Relaxed surfaces of MnNiSi (Pnma)

Miller indices refer to the conventional cell with roughly a = 5.9 Å, b = 3.5 Å, c = 6.8 Å. A slab's termination, or an adsorbate's site, needn't be the most stable one. Unless it was free, the lattice is the bulk crystal's, which may come from another functional.

A (101) slab (8 Mn, 8 Ni and 8 Si atoms, net moment 28.2 μB), relaxed in r2SCAN:
24
Lattice="3.5321 0 0 0 9.0638 0 0 0 22.0507" pbc="T T F"
Si 0.883 6.917 7.081
Mn 2.649 8.68 7.32
Mn 0.883 4.388 7.556
Ni 2.649 2.401 7.984
Si 0.883 1.113 8.125
Ni 2.649 6.26 8.347
Ni 0.883 8.033 9.137
Si 2.649 4.201 9.317
Ni 0.883 2.842 9.761
Mn 2.649 0.808 10.121
Mn 0.883 5.577 10.359
Si 2.649 7.398 10.376
Si 0.883 1.666 11.675
Mn 2.649 3.487 11.691
Mn 0.883 8.255 11.929
Ni 2.649 6.222 12.29
Si 0.883 4.863 12.734
Ni 2.649 1.031 12.914
Ni 0.883 2.804 13.704
Si 2.649 7.951 13.926
Ni 0.883 6.663 14.067
Mn 2.649 4.676 14.494
Mn 0.883 0.384 14.731
Si 2.649 2.146 14.969

A (101) slab with C added as an adsorbate (1 C, 16 Mn, 16 Ni and 16 Si atoms, net moment 55 μB), relaxed in r2SCAN with the first 24 atoms held:
49
Lattice="7.0643 0 0 0 9.0638 0 0 0 22.0507" pbc="T T F"
Si 0.883 6.917 5.831
Si 4.415 6.917 5.831
Mn 2.649 8.68 6.07
Mn 6.181 8.68 6.07
Mn 0.883 4.388 6.306
Mn 4.415 4.388 6.306
Ni 2.649 2.401 6.734
Ni 6.181 2.401 6.734
Si 0.883 1.113 6.875
Si 4.415 1.113 6.875
Ni 2.649 6.26 7.097
Ni 6.181 6.26 7.097
Ni 0.883 8.033 7.887
Ni 4.415 8.033 7.887
Si 2.649 4.201 8.067
Si 6.181 4.201 8.067
Ni 0.883 2.842 8.511
Ni 4.415 2.842 8.511
Mn 2.649 0.808 8.872
Mn 6.181 0.808 8.872
Mn 0.883 5.577 9.109
Mn 4.415 5.577 9.109
Si 2.649 7.398 9.126
Si 6.181 7.398 9.126
Si 0.883 1.698 10.446
Si 4.415 1.659 10.424
Mn 2.662 3.494 10.437
Mn 6.169 3.494 10.438
Mn 0.883 8.265 10.698
Mn 4.415 8.255 10.679
Ni 2.641 6.23 11.054
Ni 6.19 6.23 11.054
Si 0.883 4.873 11.448
Si 4.415 4.873 11.483
Ni 2.636 1.05 11.671
Ni 6.195 1.051 11.671
Ni 4.415 2.784 12.426
Ni 0.883 2.879 12.56
Si 2.64 7.968 12.663
Si 6.191 7.968 12.662
Ni 4.415 6.682 12.821
Ni 0.883 6.614 12.929
Mn 2.787 4.62 13.331
Mn 6.044 4.62 13.331
Mn 0.883 0.409 13.506
Mn 4.415 0.356 13.468
C 0.883 4.78 13.464
Si 2.702 2.111 13.753
Si 6.129 2.111 13.754

A (101) slab with O added as an adsorbate (16 Mn, 16 Ni, 1 O and 16 Si atoms, net moment 55.4 μB), relaxed in r2SCAN with the first 24 atoms held:
49
Lattice="7.0643 0 0 0 9.0638 0 0 0 22.0507" pbc="T T F"
Si 0.883 6.917 5.831
Si 4.415 6.917 5.831
Mn 2.649 8.68 6.07
Mn 6.181 8.68 6.07
Mn 0.883 4.388 6.306
Mn 4.415 4.388 6.306
Ni 2.649 2.401 6.734
Ni 6.181 2.401 6.734
Si 0.883 1.113 6.875
Si 4.415 1.113 6.875
Ni 2.649 6.26 7.097
Ni 6.181 6.26 7.097
Ni 0.883 8.033 7.887
Ni 4.415 8.033 7.887
Si 2.649 4.201 8.067
Si 6.181 4.201 8.067
Ni 0.883 2.842 8.511
Ni 4.415 2.842 8.511
Mn 2.649 0.808 8.872
Mn 6.181 0.808 8.872
Mn 0.883 5.577 9.109
Mn 4.415 5.577 9.109
Si 2.649 7.398 9.126
Si 6.181 7.398 9.126
Si 0.883 1.664 10.404
Si 4.415 1.674 10.426
Mn 2.689 3.503 10.453
Mn 6.141 3.503 10.453
Mn 0.883 8.248 10.704
Mn 4.415 8.265 10.677
Ni 2.655 6.23 11.063
Ni 6.175 6.23 11.063
Si 0.883 4.87 11.379
Ni 2.649 1.04 11.643
Ni 6.181 1.04 11.643
Si 4.415 4.895 11.629
Ni 0.883 2.801 12.384
Ni 4.415 2.824 12.477
Si 2.632 8.002 12.65
Si 6.199 8.002 12.65
Ni 4.415 6.753 12.831
Ni 0.883 6.67 12.883
Mn 2.464 4.67 13.371
Mn 6.366 4.67 13.371
Mn 0.883 0.441 13.509
Mn 4.415 0.408 13.486
Si 2.642 2.161 13.696
Si 6.189 2.161 13.696
O 0.883 5.33 14.242

A (101) slab (16 Mn, 16 Ni and 16 Si atoms, net moment 56.5 μB), relaxed in r2SCAN with the first 24 atoms held:
48
Lattice="7.0643 0 0 0 9.0638 0 0 0 22.0507" pbc="T T F"
Si 0.883 6.917 5.831
Si 4.415 6.917 5.831
Mn 2.649 8.68 6.07
Mn 6.181 8.68 6.07
Mn 0.883 4.388 6.306
Mn 4.415 4.388 6.306
Ni 2.649 2.401 6.734
Ni 6.181 2.401 6.734
Si 0.883 1.113 6.875
Si 4.415 1.113 6.875
Ni 2.649 6.26 7.097
Ni 6.181 6.26 7.097
Ni 0.883 8.033 7.887
Ni 4.415 8.033 7.887
Si 2.649 4.201 8.067
Si 6.181 4.201 8.067
Ni 0.883 2.842 8.511
Ni 4.415 2.842 8.511
Mn 2.649 0.808 8.872
Mn 6.181 0.808 8.872
Mn 0.883 5.577 9.109
Mn 4.415 5.577 9.109
Si 2.649 7.398 9.126
Si 6.181 7.398 9.126
Si 0.883 1.666 10.425
Si 4.415 1.667 10.426
Mn 2.649 3.489 10.443
Mn 6.181 3.489 10.443
Mn 0.883 8.257 10.68
Mn 4.415 8.258 10.679
Ni 2.648 6.225 11.041
Ni 6.182 6.225 11.041
Si 0.883 4.866 11.487
Si 4.415 4.867 11.482
Ni 2.65 1.035 11.666
Ni 6.181 1.035 11.666
Ni 0.883 2.806 12.453
Ni 4.415 2.808 12.453
Si 2.648 7.955 12.677
Si 6.183 7.955 12.677
Ni 0.883 6.665 12.819
Ni 4.415 6.668 12.814
Mn 2.654 4.679 13.246
Mn 6.177 4.679 13.246
Mn 0.883 0.389 13.48
Mn 4.415 0.386 13.479
Si 2.65 2.152 13.72
Si 6.18 2.152 13.72
